Relaxed crystal structures

ThPS (P4/nmm), relaxed in r2SCAN:
{"group": "P4/nmm", "origin": 2, "cell": {"a": 3.973, "c": 8.223}, "sites": [["Th", "2c", 0.25, 0.25, 0.266], ["P", "2a", 0.75, 0.25, 0], ["S", "2c", 0.25, 0.25, 0.6317]]}

ScPS (P4/nmm), relaxed in r2SCAN:
{"group": "P4/nmm", "origin": 2, "cell": {"a": 3.517, "c": 8.072}, "sites": [["Sc", "2c", 0.25, 0.25, 0.2786], ["P", "2a", 0.75, 0.25, 0], ["S", "2c", 0.25, 0.25, 0.6254]]}

NpPS (P21/m), relaxed in r2SCAN:
{"group": "P2_1/m", "cell": {"a": 3.917, "b": 3.772, "c": 8.403, "beta": 91.48}, "sites": [["Np", "2e", 0.2315, 0.25, 0.2803], ["P", "2e", 0.6805, 0.25, 0.0077], ["S", "2e", 0.2584, 0.25, 0.6302]]}

YPS (P21/m), no spin, relaxed in r2SCAN:
{"group": "P2_1/m", "cell": {"a": 3.794, "b": 3.691, "c": 8.441, "beta": 91.35}, "sites": [["Y", "2e", 0.2344, 0.25, 0.2827], ["P", "2e", 0.6898, 0.25, 0.0055], ["S", "2e", 0.2568, 0.25, 0.6262]]}

UPS (P4/nmm), relaxed in PBEsol:
{"group": "P4/nmm", "origin": 2, "cell": {"a": 3.713, "c": 7.756}, "sites": [["U", "2c", 0.25, 0.25, 0.2814], ["P", "2a", 0.75, 0.25, 0], ["S", "2c", 0.25, 0.25, 0.6398]]}

LuPS (P4/nmm), relaxed in r2SCAN:
{"group": "P4/nmm", "origin": 2, "cell": {"a": 3.634, "c": 8.289}, "sites": [["Lu", "2c", 0.25, 0.25, 0.2799], ["P", "2a", 0.75, 0.25, 0], ["S", "2c", 0.25, 0.25, 0.6251]]}
